Relaxed structures from a DFT study of these cases, among others:
- the reaction Al(OCH3)* + F* + CH3OH(g) → Al(OCH3)2* + HF(g) at a top Al atom (originally bonded to 2 O and 2 F) on amorphous Al2O3 with 7.2 F per nm²
- the reaction Al(OCH3)2* + F* → Al vacancy + AlF(OCH3)2(g) at a top Al atom (originally bonded to 2 O and 2 F) on amorphous Al2O3 with 7.2 F per nm²
- the reaction Al* + 3 F* → Al vacancy + AlF3(g) at a top Al atom (originally bonded to 2 O and 2 F) on amorphous Al2O3 with 7.2 F per nm²
- the reaction Al* + 3 F* + 2 CH3OH(g) → Al vacancy + AlF(OCH3)2(g) + 2 HF(g) at a top Al atom (originally bonded to 2 O and 2 F) on amorphous Al2O3 with 7.2 F per nm²
- gaseous AlF(OCH3)2
- the reaction Al(OCH3)* + F* + Si(CH3)3(OCH3)(g) → Al(OCH3)2* + SiF(CH3)3(g) at a top Al atom (originally bonded to 2 O and 2 F) on amorphous Al2O3 with 7.2 F per nm²
- the reaction Al* + 3 F* + 2 Si(CH3)3(OCH3)(g) → Al vacancy + AlF(OCH3)2(g) + 2 SiF(CH3)3(g) at a top Al atom (originally bonded to 2 O and 2 F) on amorphous Al2O3 with 7.2 F per nm²
- a top Al atom (originally bonded to 2 O and 2 F) carrying 1 OCH3 (the surface has 1 F fewer) on amorphous Al2O3 with 7.2 F per nm²

They can include metastable forms and reference structures, such as a clean host or a free molecule. Learned potentials proposed many of the starting structures, and made any amorphous part.

A slab (Al36C2F6H12O55), relaxed in r2SCAN+rVV10 with the first 52 atoms held:
111
Lattice="10.3634 0 0 -0.0736 10.699 0 0 0 30" pbc="T T F"
H 0.559 4.656 6
H 9.607 0.713 6.199
H 5.632 10.403 6.731
O 0.467 5.129 6.829
O 9.748 10.666 6.761
H 9.216 6.821 7.071
O 5.081 10.394 7.52
H 5.85 3.325 7.611
H 1.074 0.032 7.696
O 8.667 6.339 7.703
O 9.895 2.857 7.856
O 7.309 9.059 7.923
O 7.394 1.112 8.008
O 5.21 2.731 8.013
O 2.407 3.369 8.13
Al 9.449 4.684 8.081
Al 1.776 5.05 8.104
O 2.843 6.349 8.106
Al 8.641 10.293 8.097
O 1.708 0.529 8.281
Al 1.059 2.227 8.485
Al 5.694 1.061 8.626
O 7.882 4.029 8.639
O 9.609 8.793 8.656
Al 8.473 2.212 8.85
Al 5.698 9.097 8.78
Al 8.071 7.672 8.858
O 3.776 9.044 9.201
Al 3.864 3.176 9.336
O 0.419 4.942 9.326
O 9.387 0.712 9.424
Al 3.141 7.388 9.432
O 4.031 1.361 9.509
O 6.329 7.542 9.528
Al 2.936 10.63 9.5
O 5.972 10.427 9.972
Al 6.879 4.149 10.114
O 0.801 2.328 10.245
O 5.134 4.168 10.174
Al 10.305 8.272 10.16
O 1.593 7.613 10.329
O 9.011 7.104 10.36
O 7.605 2.534 10.503
O 2.728 4.054 10.619
Al 0.226 0.58 10.739
O 4.096 6.629 10.674
Al 0.954 4.024 10.781
O 1.936 10.629 10.955
O 7.274 5.504 11.122
Al 5.875 6.843 11.183
O 9.971 9.604 11.252
Al 4.009 4.947 11.604
Al 5.929 10.099 11.649
Al 8.889 5.88 11.683
O 10.041 4.493 11.911
Al 1.972 7.349 12.041
Al 8.093 1.852 12.07
O 9.806 1.289 12.226
O 6.369 8.442 12.211
O 2.358 5.758 12.422
O 6.99 0.552 12.536
O 5.284 5.882 12.58
O 4.459 10.558 12.578
O 0.312 7.518 12.72
Al 2.618 10.448 12.685
Al 10.047 9.202 12.947
O 2.792 8.567 13.052
O 2.386 1.532 13.199
O 8.027 3.18 13.195
O 3.703 3.975 13.171
O 8.697 5.906 13.503
Al 0.645 1.317 13.574
O 0.912 10.271 13.593
Al 9.609 4.119 13.779
Al 5.576 0.555 13.912
Al 7.05 8.564 13.93
O 5.492 2.308 13.97
Al 2.423 4.959 14.033
O 8.794 8.652 13.987
Al 3.676 2.464 14.064
Al 5.197 5.939 14.291
Al 10.14 6.801 14.323
O 0.669 5.225 14.387
O -0.005 2.6 14.517
Al 6.921 3.158 14.613
Al 2.846 7.935 14.728
O 3.507 6.29 14.797
O 6.516 7.112 14.767
O 6.504 10.058 14.794
F 4.034 0.799 14.954
O 6.195 4.716 15.061
Al 7.72 5.733 15.099
F 2.724 3.461 15.239
F 1.142 7.724 15.181
O 8.59 4.157 15.389
O 7.5 1.881 15.718
F 9.07 6.717 15.804
F 3.594 8.968 15.758
O 9.453 0.486 15.893
Al 7.679 0.136 16.029
Al 9.25 2.459 15.963
H 1.07 0.048 16.351
H 10.207 9.416 16.6
C -0.007 10.49 16.697
H 5.566 9.066 17.339
F 9.868 2.697 17.478
O 7.405 10.042 17.498
H 10.32 0.085 17.739
C 6.342 9.315 18.07
H 6.726 8.385 18.502
H 5.88 9.893 18.876

A slab (Al36C2F6H12O55), relaxed in r2SCAN+rVV10 with the first 52 atoms held:
111
Lattice="10.3634 0 0 -0.0736 10.699 0 0 0 30" pbc="T T F"
H 0.559 4.656 6
H 9.607 0.713 6.199
H 5.632 10.403 6.731
O 0.467 5.129 6.829
O 9.748 10.666 6.761
H 9.216 6.821 7.071
O 5.081 10.394 7.52
H 5.85 3.325 7.611
H 1.074 0.032 7.696
O 8.667 6.339 7.703
O 9.895 2.857 7.856
O 7.309 9.059 7.923
O 7.394 1.112 8.008
O 5.21 2.731 8.013
O 2.407 3.369 8.13
Al 9.449 4.684 8.081
Al 1.776 5.05 8.104
O 2.843 6.349 8.106
Al 8.641 10.293 8.097
O 1.708 0.529 8.281
Al 1.059 2.227 8.485
Al 5.694 1.061 8.626
O 7.882 4.029 8.639
O 9.609 8.793 8.656
Al 8.473 2.212 8.85
Al 5.698 9.097 8.78
Al 8.071 7.672 8.858
O 3.776 9.044 9.201
Al 3.864 3.176 9.336
O 0.419 4.942 9.326
O 9.387 0.712 9.424
Al 3.141 7.388 9.432
O 4.031 1.361 9.509
O 6.329 7.542 9.528
Al 2.936 10.63 9.5
O 5.972 10.427 9.972
Al 6.879 4.149 10.114
O 0.801 2.328 10.245
O 5.134 4.168 10.174
Al 10.305 8.272 10.16
O 1.593 7.613 10.329
O 9.011 7.104 10.36
O 7.605 2.534 10.503
O 2.728 4.054 10.619
Al 0.226 0.58 10.739
O 4.096 6.629 10.674
Al 0.954 4.024 10.781
O 1.936 10.629 10.955
O 7.274 5.504 11.122
Al 5.875 6.843 11.183
O 9.971 9.604 11.252
Al 4.009 4.947 11.604
Al 8.881 5.888 11.671
Al 5.916 10.142 11.658
O 10.058 4.539 11.891
Al 8.113 1.851 12.07
Al 1.958 7.37 12.06
O 6.352 8.453 12.183
O 9.803 1.225 12.28
O 2.359 5.778 12.443
O 6.976 0.588 12.548
O 5.294 5.869 12.575
O 4.45 10.595 12.588
Al 2.617 10.457 12.684
O 0.277 7.579 12.809
O 2.859 8.538 13.042
Al 10.015 9.266 12.951
O 8.048 3.246 13.127
O 3.714 3.941 13.148
O 2.362 1.501 13.28
O 8.763 5.958 13.499
O 0.987 10.19 13.541
Al 0.61 1.216 13.736
Al 9.644 4.142 13.702
Al 6.959 8.591 13.895
Al 5.541 0.554 13.971
Al 2.484 4.937 14.037
O 8.645 9.185 14.024
O 5.504 2.308 14.062
Al 3.672 2.447 14.088
Al 5.256 5.892 14.286
O 0.102 2.734 14.396
O 0.744 5.188 14.4
Al 10.297 6.716 14.365
Al 7.006 3.109 14.583
O 6.575 7.093 14.722
Al 2.949 7.912 14.709
O 3.581 6.256 14.801
O 6.403 10.019 14.783
F 4.015 0.802 15.001
O 6.279 4.689 15.047
Al 7.78 5.735 15.072
F 1.254 7.669 15.21
F 2.792 3.488 15.27
O 7.804 1.695 15.407
O 8.65 4.162 15.37
Al 8.092 10.584 15.43
O 9.986 0.577 15.456
F 9.136 6.797 15.74
Al 9.399 2.486 15.834
F 3.695 8.932 15.75
H 1.569 0.328 16.188
H 0.454 9.583 16.283
C 0.487 10.661 16.395
O 8.189 9.766 16.917
H 6.24 9.074 17.209
H 0.265 0.237 17.403
F 9.929 2.6 17.392
C 7.234 9.068 17.672
H 7.544 8.023 17.8
H 7.145 9.509 18.67

A slab (Al36C2F6H12O55), relaxed in r2SCAN+rVV10 with the first 52 atoms held:
111
Lattice="10.3634 0 0 -0.0736 10.699 0 0 0 30" pbc="T T F"
H 0.559 4.656 6
H 9.607 0.713 6.199
H 5.632 10.403 6.731
O 0.467 5.129 6.829
O 9.748 10.666 6.761
H 9.216 6.821 7.071
O 5.081 10.394 7.52
H 5.85 3.325 7.611
H 1.074 0.032 7.696
O 8.667 6.339 7.703
O 9.895 2.857 7.856
O 7.309 9.059 7.923
O 7.394 1.112 8.008
O 5.21 2.731 8.013
O 2.407 3.369 8.13
Al 9.449 4.684 8.081
Al 1.776 5.05 8.104
O 2.843 6.349 8.106
Al 8.641 10.293 8.097
O 1.708 0.529 8.281
Al 1.059 2.227 8.485
Al 5.694 1.061 8.626
O 7.882 4.029 8.639
O 9.609 8.793 8.656
Al 8.473 2.212 8.85
Al 5.698 9.097 8.78
Al 8.071 7.672 8.858
O 3.776 9.044 9.201
Al 3.864 3.176 9.336
O 0.419 4.942 9.326
O 9.387 0.712 9.424
Al 3.141 7.388 9.432
O 4.031 1.361 9.509
O 6.329 7.542 9.528
Al 2.936 10.63 9.5
O 5.972 10.427 9.972
Al 6.879 4.149 10.114
O 0.801 2.328 10.245
O 5.134 4.168 10.174
Al 10.305 8.272 10.16
O 1.593 7.613 10.329
O 9.011 7.104 10.36
O 7.605 2.534 10.503
O 2.728 4.054 10.619
Al 0.226 0.58 10.739
O 4.096 6.629 10.674
Al 0.954 4.024 10.781
O 1.936 10.629 10.955
O 7.274 5.504 11.122
Al 5.875 6.843 11.183
O 9.971 9.604 11.252
Al 4.009 4.947 11.604
Al 5.93 10.098 11.649
Al 8.889 5.881 11.684
O 10.042 4.492 11.912
Al 1.971 7.347 12.041
Al 8.092 1.853 12.071
O 9.805 1.291 12.224
O 6.372 8.443 12.212
O 2.356 5.756 12.42
O 6.99 0.552 12.535
O 5.284 5.881 12.579
O 4.46 10.555 12.58
O 0.311 7.516 12.716
Al 2.618 10.447 12.684
Al 10.047 9.2 12.946
O 2.788 8.567 13.051
O 2.385 1.533 13.195
O 8.028 3.179 13.199
O 3.703 3.977 13.173
O 8.696 5.903 13.505
Al 0.645 1.321 13.569
O 0.909 10.274 13.59
Al 9.609 4.122 13.782
Al 5.574 0.551 13.915
Al 7.053 8.561 13.932
O 5.491 2.306 13.968
Al 2.422 4.961 14.033
O 8.8 8.639 13.989
Al 3.675 2.464 14.063
Al 5.196 5.939 14.291
Al 10.134 6.806 14.323
O 0.668 5.229 14.389
O -0.006 2.599 14.521
Al 6.916 3.158 14.612
Al 2.844 7.937 14.729
O 3.506 6.292 14.796
O 6.516 7.108 14.763
O 6.515 10.059 14.794
F 4.03 0.802 14.951
O 6.194 4.715 15.062
Al 7.717 5.733 15.102
F 2.721 3.46 15.238
F 1.136 7.729 15.179
O 8.593 4.158 15.395
O 7.494 1.887 15.723
F 9.066 6.718 15.81
F 3.58 8.98 15.754
O 9.44 0.477 15.888
Al 7.655 0.142 16.04
Al 9.242 2.458 15.959
H 0.969 10.57 16.199
H 10.092 9.407 16.704
C -0.012 10.465 16.665
F 9.828 2.662 17.495
O 7.243 10.048 17.485
H 0.1 0.177 17.673
C 7.719 10.223 18.799
H 8.361 0.454 18.922
H 8.365 9.386 19.083
H 6.875 10.25 19.493

A slab (Al36C2F6H12O55), relaxed in r2SCAN+rVV10 with the first 52 atoms held:
111
Lattice="10.3634 0 0 -0.0736 10.699 0 0 0 30" pbc="T T F"
H 0.559 4.656 6
H 9.607 0.713 6.199
H 5.632 10.403 6.731
O 0.467 5.129 6.829
O 9.748 10.666 6.761
H 9.216 6.821 7.071
O 5.081 10.394 7.52
H 5.85 3.325 7.611
H 1.074 0.032 7.696
O 8.667 6.339 7.703
O 9.895 2.857 7.856
O 7.309 9.059 7.923
O 7.394 1.112 8.008
O 5.21 2.731 8.013
O 2.407 3.369 8.13
Al 9.449 4.684 8.081
Al 1.776 5.05 8.104
O 2.843 6.349 8.106
Al 8.641 10.293 8.097
O 1.708 0.529 8.281
Al 1.059 2.227 8.485
Al 5.694 1.061 8.626
O 7.882 4.029 8.639
O 9.609 8.793 8.656
Al 8.473 2.212 8.85
Al 5.698 9.097 8.78
Al 8.071 7.672 8.858
O 3.776 9.044 9.201
Al 3.864 3.176 9.336
O 0.419 4.942 9.326
O 9.387 0.712 9.424
Al 3.141 7.388 9.432
O 4.031 1.361 9.509
O 6.329 7.542 9.528
Al 2.936 10.63 9.5
O 5.972 10.427 9.972
Al 6.879 4.149 10.114
O 0.801 2.328 10.245
O 5.134 4.168 10.174
Al 10.305 8.272 10.16
O 1.593 7.613 10.329
O 9.011 7.104 10.36
O 7.605 2.534 10.503
O 2.728 4.054 10.619
Al 0.226 0.58 10.739
O 4.096 6.629 10.674
Al 0.954 4.024 10.781
O 1.936 10.629 10.955
O 7.274 5.504 11.122
Al 5.875 6.843 11.183
O 9.971 9.604 11.252
Al 4.009 4.947 11.604
Al 8.881 5.888 11.671
Al 5.917 10.142 11.658
O 10.058 4.539 11.891
Al 8.113 1.851 12.071
Al 1.958 7.37 12.06
O 6.352 8.453 12.184
O 9.803 1.226 12.28
O 2.359 5.777 12.443
O 6.976 0.588 12.549
O 5.294 5.869 12.574
O 4.45 10.595 12.589
Al 2.617 10.457 12.684
O 0.277 7.579 12.809
O 2.859 8.537 13.042
Al 10.015 9.266 12.951
O 8.048 3.247 13.127
O 3.715 3.941 13.148
O 2.363 1.501 13.28
O 8.762 5.958 13.499
O 0.988 10.19 13.539
Al 0.61 1.216 13.736
Al 9.644 4.143 13.702
Al 6.96 8.591 13.896
Al 5.541 0.553 13.974
Al 2.484 4.936 14.036
O 8.646 9.184 14.025
O 5.505 2.306 14.063
Al 3.672 2.446 14.088
Al 5.255 5.891 14.285
O 0.103 2.735 14.395
O 0.744 5.189 14.4
Al 10.297 6.717 14.366
Al 7.006 3.109 14.584
O 6.574 7.093 14.722
Al 2.949 7.912 14.709
O 3.58 6.254 14.8
O 6.404 10.019 14.785
F 4.014 0.801 15.001
O 6.278 4.688 15.047
Al 7.779 5.735 15.073
F 1.254 7.67 15.21
F 2.791 3.488 15.269
O 7.806 1.696 15.406
O 8.651 4.163 15.37
Al 8.093 10.585 15.43
O 9.989 0.578 15.453
F 9.135 6.799 15.739
Al 9.4 2.487 15.833
F 3.697 8.931 15.75
H 1.575 0.311 16.172
H 0.441 9.581 16.291
C 0.49 10.66 16.391
O 8.2 9.779 16.922
H 6.293 8.975 17.188
H 0.279 0.249 17.398
F 9.929 2.599 17.392
C 7.263 9.073 17.691
H 7.641 8.066 17.911
H 7.099 9.577 18.648
